Relaxed structures from a DFT study of Ti on Mo's site at the 1/2⟨111⟩ edge dislocation in Mo (Im-3m)

They can include metastable forms and reference structures, such as a clean host or a free molecule. Learned potentials proposed many of the starting structures, and made any amorphous part.

The defect in the dipole's cell (Mo608Ti), relaxed in PBEsol with the first 428 atoms held:
609
Lattice="39.4671 0 0 0.48 30.9928 -2.5555 0 0 7.6665" pbc="T T T"
Mo 0.737 15.525 -1.279
Mo 19.166 15.548 -1.276
Mo 3.352 15.666 -1.283
Mo 16.553 15.688 -1.271
Mo 5.978 15.79 -1.285
Mo 13.926 15.808 -1.269
Mo 8.623 15.868 -1.281
Mo 11.278 15.875 -1.274
Mo 3.249 20.169 -1.292
Mo 16.651 20.191 -1.264
Mo 5.921 20.255 -1.288
Mo 8.605 20.305 -1.281
Mo 11.294 20.31 -1.274
Mo 13.979 20.27 -1.267
Mo 19.516 24.539 -1.283
Mo 39.84 24.508 -1.276
Mo 3.116 24.606 -1.279
Mo 16.776 24.633 -1.279
Mo 5.853 24.684 -1.278
Mo 8.585 24.732 -1.278
Mo 11.314 24.739 -1.277
Mo 14.043 24.704 -1.277
Mo 22.545 28.731 -1.287
Mo 36.798 28.696 -1.271
Mo 39.632 28.833 -1.274
Mo 19.711 28.874 -1.284
Mo 2.982 28.958 -1.275
Mo 16.897 29.002 -1.282
Mo 5.782 29.067 -1.276
Mo 8.563 29.141 -1.276
Mo 14.105 29.103 -1.283
Mo 11.332 29.156 -1.281
Mo 7.921 9.15 -0.061
Mo 0.536 0.027 -0.001
Mo 17.433 0.123 -0.001
Mo 3.369 0.162 -0.002
Mo 6.193 0.287 -0.003
Mo 14.602 0.259 -0.001
Mo 8.998 0.365 -0.001
Mo 11.792 0.355 -0.001
Mo 26 4.092 0.002
Mo 28.751 4.053 -0.001
Mo 31.499 4.063 -0.003
Mo 34.255 4.121 -0.004
Mo 23.237 4.174 0.003
Mo 37.024 4.211 -0.005
Mo 0.342 4.321 -0.009
Mo 20.457 4.281 0.006
Mo 3.151 4.448 -0.015
Mo 17.654 4.41 0.012
Mo 6.005 4.602 -0.018
Mo 14.806 4.567 0.015
Mo 11.882 4.737 0
Mo 8.942 4.756 -0.001
Mo 26.061 8.509 -0.007
Mo 28.769 8.474 -0.003
Mo 31.477 8.481 0.001
Mo 34.185 8.527 0.005
Mo 23.36 8.578 -0.009
Mo 36.887 8.604 0.007
Mo 20.668 8.673 -0.008
Mo 39.581 8.703 0.005
Mo 2.783 8.817 0
Mo 17.996 8.785 -0.003
Mo 15.368 8.926 0.015
Mo 5.402 8.957 -0.021
Mo 10.372 9.237 0.008
Mo 20.845 13.179 -0.012
Mo 39.395 13.207 0.009
Mo 2.541 13.349 0.006
Mo 18.233 13.32 -0.008
Mo 5.145 13.5 0.004
Mo 15.631 13.474 -0.004
Mo 7.76 13.626 0.002
Mo 13.021 13.609 -0.001
Mo 10.391 13.67 0
Mo 2.426 17.883 -0.013
Mo 18.353 17.864 0.012
Mo 5.066 17.995 -0.012
Mo 15.719 17.981 0.014
Mo 7.724 18.072 -0.007
Mo 10.396 18.096 0.002
Mo 13.065 18.064 0.01
Mo 2.286 22.367 -0.008
Mo 15.813 22.448 0.007
Mo 18.508 22.36 0.006
Mo 4.986 22.452 -0.007
Mo 7.693 22.509 -0.004
Mo 10.401 22.529 0.001
Mo 13.109 22.507 0.004
Mo 21.483 26.634 -0.013
Mo 38.8 26.642 0.008
Mo 2.124 26.756 0.004
Mo 18.688 26.756 -0.007
Mo 4.898 26.854 0.002
Mo 7.657 26.924 0.001
Mo 10.407 26.95 0
Mo 13.156 26.926 -0.003
Mo 15.914 26.857 -0.004
Mo 30.145 30.628 -0.002
Mo 27.348 30.669 -0.003
Mo 32.944 30.681 0
Mo 24.531 30.783 -0.001
Mo 35.763 30.797 -0.001
Mo 21.696 30.924 -0.001
Mo 38.594 30.931 -0.001
Mo 12.836 9.119 0.058
Mo 4.847 6.682 1.25
Mo 7.726 6.818 1.226
Mo 30.587 1.847 1.276
Mo 25.041 1.926 1.281
Mo 27.819 1.855 1.279
Mo 33.362 1.905 1.274
Mo 22.242 2.038 1.281
Mo 36.157 2.006 1.274
Mo 38.969 2.127 1.272
Mo 19.421 2.17 1.283
Mo 2.33 2.26 1.269
Mo 16.58 2.319 1.285
Mo 5.179 2.408 1.269
Mo 8.033 2.543 1.271
Mo 13.721 2.477 1.281
Mo 10.875 2.571 1.279
Mo 25.12 6.316 1.276
Mo 27.85 6.268 1.276
Mo 30.578 6.262 1.276
Mo 33.309 6.298 1.277
Mo 22.385 6.396 1.278
Mo 36.044 6.367 1.277
Mo 19.643 6.496 1.283
Mo 38.785 6.46 1.275
Mo 2.066 6.567 1.267
Mo 16.886 6.612 1.296
Mo 14.068 6.742 1.31
Mo 11.056 6.852 1.3
Mo 22.534 10.842 1.262
Mo 38.594 10.906 1.29
Mo 1.764 11.03 1.288
Mo 19.887 10.957 1.265
Mo 17.268 11.093 1.27
Mo 4.369 11.178 1.281
Mo 14.681 11.264 1.281
Mo 6.945 11.353 1.271
Mo 12.107 11.42 1.286
Mo 9.524 11.462 1.274
Mo 1.608 15.573 1.275
Mo 17.425 15.642 1.284
Mo 4.225 15.71 1.271
Mo 6.857 15.822 1.271
Mo 14.804 15.772 1.287
Mo 9.509 15.879 1.276
Mo 12.163 15.86 1.284
Mo 1.477 20.097 1.264
Mo 4.138 20.201 1.263
Mo 14.872 20.248 1.29
Mo 17.538 20.157 1.291
Mo 6.814 20.276 1.27
Mo 9.502 20.311 1.276
Mo 12.19 20.302 1.284
Mo 1.288 24.542 1.279
Mo 4.029 24.635 1.277
Mo 17.689 24.604 1.276
Mo 6.765 24.704 1.276
Mo 9.495 24.739 1.278
Mo 12.223 24.732 1.278
Mo 14.953 24.684 1.278
Mo 23.495 28.68 1.269
Mo 37.745 28.743 1.284
Mo 20.653 28.828 1.27
Mo 1.106 28.876 1.282
Mo 3.917 28.997 1.28
Mo 17.833 28.961 1.272
Mo 6.712 29.097 1.28
Mo 12.255 29.145 1.275
Mo 15.033 29.074 1.272
Mo 9.486 29.154 1.278
Mo 37.95 4.246 2.55
Mo 1.275 4.361 2.545
Mo 4.096 4.495 2.539
Mo 6.971 4.659 2.537
Mo 26.964 8.493 2.55
Mo 21.564 8.639 2.547
Mo 24.26 8.552 2.547
Mo 6.254 9.014 2.521
Mo 8.748 9.203 2.507
Mo 19.102 13.271 2.546
Mo 3.303 17.923 2.542
Mo 5.95 18.025 2.544
Mo 3.185 22.398 2.547
Mo 5.887 22.475 2.549
Mo 19.617 26.718 2.547
Mo 1.48 0.072 2.554
Mo 18.378 0.075 2.554
Mo 4.312 0.206 2.554
Mo 15.544 0.216 2.554
Mo 7.13 0.321 2.553
Mo 12.727 0.331 2.556
Mo 9.93 0.373 2.554
Mo 24.16 4.143 2.558
Mo 26.917 4.074 2.557
Mo 29.666 4.051 2.554
Mo 32.417 4.078 2.552
Mo 35.176 4.148 2.552
Mo 21.386 4.243 2.561
Mo 18.592 4.365 2.566
Mo 15.761 4.51 2.57
Mo 12.871 4.684 2.567
Mo 9.923 4.78 2.555
Mo 29.671 8.472 2.554
Mo 32.38 8.492 2.558
Mo 35.087 8.55 2.561
Mo 37.787 8.635 2.562
Mo 1.008 8.739 2.56
Mo 18.882 8.746 2.551
Mo 3.665 8.86 2.552
Mo 16.235 8.876 2.562
Mo 13.665 9.045 2.599
Mo 11.18 9.222 2.593
Mo 0.801 13.253 2.564
Mo 3.409 13.399 2.561
Mo 16.498 13.422 2.551
Mo 6.015 13.547 2.559
Mo 13.892 13.569 2.553
Mo 8.635 13.652 2.557
Mo 11.269 13.661 2.556
Mo 16.6 17.945 2.569
Mo 13.952 18.041 2.567
Mo 8.614 18.086 2.55
Mo 11.287 18.092 2.56
Mo 16.712 22.421 2.562
Mo 8.596 22.52 2.553
Mo 11.304 22.526 2.557
Mo 14.012 22.491 2.56
Mo 39.732 26.682 2.562
Mo 3.05 26.791 2.558
Mo 16.837 26.826 2.55
Mo 5.819 26.882 2.557
Mo 8.574 26.938 2.556
Mo 11.323 26.948 2.554
Mo 14.074 26.907 2.552
Mo 28.282 30.645 2.554
Mo 31.076 30.636 2.555
Mo 25.472 30.74 2.554
Mo 33.881 30.716 2.556
Mo 36.706 30.841 2.555
Mo 22.642 30.876 2.555
Mo 39.539 30.976 2.555
Mo 28.742 1.844 3.833
Mo 25.969 1.896 3.836
Mo 31.511 1.86 3.83
Mo 34.292 1.935 3.829
Mo 23.177 1.997 3.836
Mo 37.092 2.045 3.829
Mo 20.364 2.124 3.837
Mo 0.443 2.17 3.827
Mo 3.277 2.308 3.824
Mo 17.53 2.267 3.84
Mo 14.674 2.425 3.839
Mo 6.132 2.458 3.825
Mo 8.98 2.568 3.826
Mo 11.822 2.555 3.837
Mo 26.031 6.296 3.831
Mo 28.759 6.262 3.831
Mo 31.488 6.269 3.831
Mo 34.22 6.318 3.832
Mo 23.297 6.366 3.832
Mo 36.957 6.397 3.832
Mo 0.233 6.494 3.828
Mo 20.558 6.461 3.835
Mo 2.987 6.605 3.816
Mo 17.809 6.572 3.845
Mo 5.788 6.724 3.801
Mo 8.73 6.847 3.791
Mo 36.823 10.834 3.845
Mo 20.767 10.916 3.819
Mo 39.476 10.945 3.845
Mo 18.138 11.045 3.824
Mo 2.636 11.076 3.842
Mo 5.231 11.236 3.833
Mo 15.54 11.203 3.832
Mo 7.805 11.399 3.826
Mo 12.967 11.376 3.841
Mo 10.387 11.468 3.835
Mo 2.48 15.62 3.828
Mo 18.296 15.595 3.837
Mo 15.679 15.732 3.841
Mo 5.101 15.752 3.825
Mo 7.739 15.848 3.828
Mo 13.045 15.837 3.841
Mo 10.394 15.881 3.835
Mo 2.362 20.134 3.819
Mo 18.423 20.121 3.846
Mo 5.028 20.23 3.821
Mo 15.762 20.221 3.846
Mo 7.709 20.293 3.827
Mo 10.398 20.313 3.834
Mo 13.085 20.288 3.841
Mo 2.202 24.575 3.833
Mo 18.602 24.572 3.83
Mo 4.942 24.661 3.832
Mo 7.675 24.72 3.832
Mo 10.405 24.741 3.833
Mo 13.133 24.72 3.833
Mo 15.864 24.66 3.832
Mo 35.848 28.646 3.84
Mo 21.598 28.781 3.825
Mo 38.689 28.789 3.839
Mo 2.045 28.918 3.836
Mo 18.771 28.919 3.827
Mo 4.851 29.034 3.835
Mo 15.964 29.04 3.828
Mo 7.638 29.122 3.835
Mo 13.179 29.128 3.829
Mo 10.409 29.159 3.832
Mo 15.018 6.695 3.86
Mo 12.106 6.833 3.881
Mo 19.324 0.027 5.11
Mo 2.425 0.117 5.11
Mo 5.254 0.248 5.109
Mo 16.488 0.17 5.109
Mo 8.065 0.348 5.109
Mo 13.663 0.298 5.111
Mo 10.86 0.369 5.109
Mo 25.081 4.116 5.113
Mo 27.834 4.061 5.111
Mo 30.582 4.054 5.108
Mo 33.335 4.097 5.107
Mo 22.313 4.207 5.115
Mo 36.099 4.179 5.106
Mo 19.526 4.322 5.119
Mo 38.878 4.283 5.103
Mo 2.211 4.403 5.099
Mo 5.047 4.546 5.093
Mo 16.71 4.458 5.126
Mo 13.843 4.626 5.127
Mo 7.948 4.712 5.099
Mo 10.895 4.772 5.108
Mo 25.16 8.528 5.103
Mo 27.866 8.482 5.106
Mo 30.574 8.474 5.11
Mo 33.283 8.508 5.114
Mo 22.462 8.607 5.102
Mo 35.988 8.576 5.117
Mo 19.774 8.708 5.104
Mo 38.685 8.668 5.117
Mo 1.898 8.776 5.114
Mo 17.114 8.829 5.112
Mo 4.54 8.907 5.101
Mo 14.512 8.981 5.139
Mo 7.095 9.082 5.061
Mo 9.574 9.234 5.087
Mo 19.972 13.224 5.099
Mo 38.521 13.163 5.121
Mo 1.672 13.3 5.119
Mo 4.277 13.45 5.115
Mo 17.365 13.37 5.104
Mo 14.762 13.523 5.107
Mo 6.886 13.59 5.114
Mo 12.146 13.64 5.111
Mo 9.513 13.667 5.112
Mo 1.55 17.84 5.099
Mo 17.478 17.906 5.124
Mo 4.184 17.96 5.098
Mo 14.837 18.013 5.123
Mo 6.836 18.051 5.101
Mo 9.504 18.094 5.109
Mo 12.177 18.081 5.118
Mo 1.388 22.334 5.103
Mo 4.085 22.426 5.103
Mo 17.611 22.392 5.118
Mo 6.79 22.494 5.105
Mo 9.499 22.527 5.11
Mo 12.207 22.519 5.113
Mo 14.913 22.471 5.117
Mo 1.196 26.72 5.116
Mo 20.548 26.677 5.101
Mo 3.974 26.824 5.113
Mo 17.761 26.792 5.105
Mo 6.739 26.905 5.112
Mo 9.491 26.947 5.111
Mo 12.239 26.94 5.108
Mo 14.993 26.884 5.107
Mo 29.214 30.631 5.111
Mo 26.411 30.701 5.109
Mo 32.009 30.654 5.112
Mo 23.587 30.829 5.11
Mo 34.821 30.755 5.111
Mo 37.65 30.886 5.111
Mo 20.75 30.972 5.11
Mo 12.011 9.179 5.168
Mo 6.746 6.771 6.35
Mo 29.665 1.842 6.388
Mo 26.895 1.872 6.391
Mo 32.435 1.88 6.385
Mo 24.11 1.959 6.391
Mo 35.223 1.969 6.385
Mo 21.304 2.08 6.392
Mo 38.03 2.085 6.383
Mo 1.385 2.214 6.382
Mo 18.477 2.218 6.394
Mo 4.227 2.357 6.38
Mo 15.628 2.372 6.396
Mo 7.084 2.505 6.384
Mo 12.77 2.521 6.391
Mo 9.927 2.575 6.386
Mo 24.209 6.34 6.387
Mo 26.94 6.28 6.386
Mo 29.668 6.26 6.387
Mo 32.398 6.281 6.387
Mo 35.132 6.341 6.387
Mo 21.472 6.427 6.389
Mo 37.871 6.428 6.387
Mo 1.149 6.53 6.381
Mo 18.727 6.533 6.397
Mo 3.913 6.644 6.367
Mo 15.956 6.653 6.412
Mo 13.098 6.794 6.433
Mo 9.837 6.851 6.375
Mo 21.649 10.878 6.373
Mo 37.71 10.868 6.401
Mo 0.888 10.987 6.401
Mo 19.011 11 6.377
Mo 3.505 11.125 6.396
Mo 16.403 11.146 6.383
Mo 6.089 11.297 6.385
Mo 13.826 11.325 6.396
Mo 8.665 11.438 6.381
Mo 11.248 11.452 6.396
Ti 29.683 19.535 -1.281
Mo 27.101 19.621 -1.284
Mo 32.267 19.603 -1.277
Mo 24.541 19.794 -1.276
Mo 34.828 19.768 -1.283
Mo 37.435 19.927 -1.29
Mo 21.933 19.953 -1.269
Mo 0.593 20.057 -1.292
Mo 19.307 20.083 -1.266
Mo 27.968 24.169 -1.333
Mo 25.059 24.303 -1.305
Mo 22.266 24.425 -1.292
Mo 37.087 24.396 -1.264
Mo 28.253 28.443 -1.284
Mo 31.095 28.433 -1.272
Mo 33.944 28.546 -1.272
Mo 25.402 28.573 -1.285
Mo 31.359 24.158 -1.226
Mo 34.287 24.279 -1.25
Mo 28.786 12.91 -0.006
Mo 31.459 12.916 0.003
Mo 26.121 12.96 -0.013
Mo 34.123 12.976 0.008
Mo 23.472 13.054 -0.015
Mo 36.768 13.08 0.011
Mo 28.803 17.334 0.001
Mo 26.182 17.431 0.003
Mo 31.43 17.356 -0.009
Mo 34.055 17.454 -0.006
Mo 23.576 17.578 0.003
Mo 36.659 17.606 -0.009
Mo 20.97 17.727 0.009
Mo 39.271 17.75 -0.011
Mo 28.89 21.784 -0.036
Mo 31.312 21.79 0.042
Mo 26.409 21.951 -0.042
Mo 33.81 21.993 0.029
Mo 23.839 22.12 -0.009
Mo 36.403 22.141 -0.001
Mo 21.191 22.253 0.003
Mo 39.064 22.263 -0.007
Mo 30.154 26.218 -0.001
Mo 27.206 26.313 -0.015
Mo 33.108 26.346 0.018
Mo 24.314 26.488 -0.017
Mo 35.98 26.508 0.014
Mo 26.007 24.256 1.242
Mo 27.883 10.7 1.27
Mo 30.571 10.688 1.276
Mo 33.258 10.726 1.285
Mo 25.2 10.751 1.264
Mo 35.935 10.801 1.289
Mo 27.913 15.146 1.266
Mo 30.567 15.121 1.279
Mo 25.269 15.227 1.266
Mo 33.213 15.181 1.285
Mo 35.846 15.293 1.283
Mo 22.647 15.357 1.271
Mo 38.462 15.431 1.279
Mo 20.036 15.499 1.277
Mo 30.551 19.538 1.282
Mo 27.973 19.578 1.27
Mo 25.394 19.733 1.279
Mo 33.123 19.651 1.278
Mo 35.697 19.826 1.269
Mo 22.806 19.904 1.283
Mo 20.184 20.042 1.29
Mo 38.306 19.973 1.265
Mo 29.016 24.145 1.255
Mo 32.354 24.182 1.328
Mo 35.229 24.321 1.303
Mo 23.188 24.386 1.258
Mo 38.007 24.435 1.286
Mo 20.43 24.503 1.271
Mo 29.2 28.428 1.274
Mo 26.355 28.521 1.273
Mo 32.042 28.46 1.282
Mo 34.897 28.595 1.284
Mo 27.006 12.933 2.544
Mo 24.353 13.018 2.54
Mo 21.719 13.135 2.542
Mo 32.313 17.374 2.548
Mo 34.924 17.505 2.548
Mo 37.529 17.655 2.546
Mo 0.675 17.796 2.544
Mo 29.693 21.768 2.547
Mo 27.231 21.881 2.498
Mo 24.703 22.071 2.54
Mo 0.491 22.299 2.548
Mo 25.269 26.431 2.538
Mo 22.421 26.588 2.541
Mo 29.677 12.909 2.552
Mo 32.349 12.928 2.56
Mo 35.006 13.008 2.566
Mo 37.646 13.12 2.566
Mo 29.681 17.328 2.553
Mo 27.049 17.387 2.557
Mo 24.442 17.525 2.559
Mo 21.839 17.679 2.562
Mo 19.227 17.819 2.566
Mo 32.146 21.857 2.611
Mo 34.666 22.046 2.571
Mo 22.077 22.213 2.557
Mo 37.287 22.185 2.552
Mo 19.405 22.326 2.561
Mo 31.137 26.245 2.553
Mo 28.198 26.259 2.556
Mo 34.073 26.402 2.572
Mo 36.925 26.555 2.568
Mo 26.093 10.73 3.821
Mo 28.778 10.69 3.828
Mo 31.467 10.697 3.835
Mo 34.153 10.746 3.842
Mo 23.421 10.808 3.818
Mo 28.79 15.124 3.825
Mo 31.445 15.14 3.839
Mo 26.147 15.192 3.821
Mo 34.092 15.215 3.84
Mo 23.519 15.31 3.824
Mo 36.718 15.338 3.837
Mo 20.906 15.452 3.83
Mo 39.333 15.478 3.833
Mo 28.816 19.545 3.823
Mo 31.394 19.566 3.835
Mo 26.246 19.672 3.829
Mo 33.975 19.709 3.829
Mo 23.671 19.852 3.839
Mo 36.562 19.879 3.825
Mo 21.062 19.998 3.843
Mo 39.184 20.016 3.819
Mo 30.28 24.144 3.85
Mo 26.979 24.202 3.786
Mo 24.119 24.346 3.808
Mo 21.347 24.465 3.824
Mo 38.925 24.472 3.838
Mo 30.149 28.426 3.835
Mo 27.306 28.477 3.828
Mo 32.991 28.498 3.837
Mo 24.448 28.626 3.825
Mo 33.333 24.233 3.871
Mo 36.162 24.358 3.853
Mo 27.895 12.919 5.102
Mo 30.568 12.908 5.111
Mo 25.234 12.985 5.097
Mo 33.234 12.953 5.118
Mo 35.888 13.042 5.121
Mo 22.594 13.094 5.096
Mo 30.558 17.329 5.104
Mo 27.931 17.365 5.114
Mo 33.181 17.415 5.103
Mo 25.31 17.472 5.112
Mo 22.709 17.629 5.117
Mo 35.791 17.556 5.105
Mo 38.398 17.703 5.101
Mo 20.099 17.774 5.12
Mo 28.064 21.808 5.059
Mo 30.488 21.776 5.134
Mo 25.561 22.019 5.083
Mo 35.527 22.094 5.118
Mo 22.961 22.168 5.11
Mo 38.172 22.225 5.106
Mo 20.299 22.29 5.116
Mo 29.183 26.224 5.111
Mo 32.131 26.293 5.124
Mo 26.233 26.372 5.093
Mo 23.365 26.54 5.095
Mo 35.03 26.458 5.126
Mo 37.864 26.599 5.121
Mo 32.966 21.924 5.154
Mo 26.987 10.711 6.379
Mo 29.675 10.688 6.386
Mo 32.363 10.709 6.392
Mo 24.311 10.78 6.373
Mo 35.043 10.774 6.4
Mo 29.678 15.119 6.385
Mo 27.026 15.161 6.377
Mo 32.333 15.153 6.395
Mo 24.394 15.268 6.379
Mo 34.969 15.253 6.395
Mo 21.776 15.404 6.384
Mo 37.591 15.384 6.391
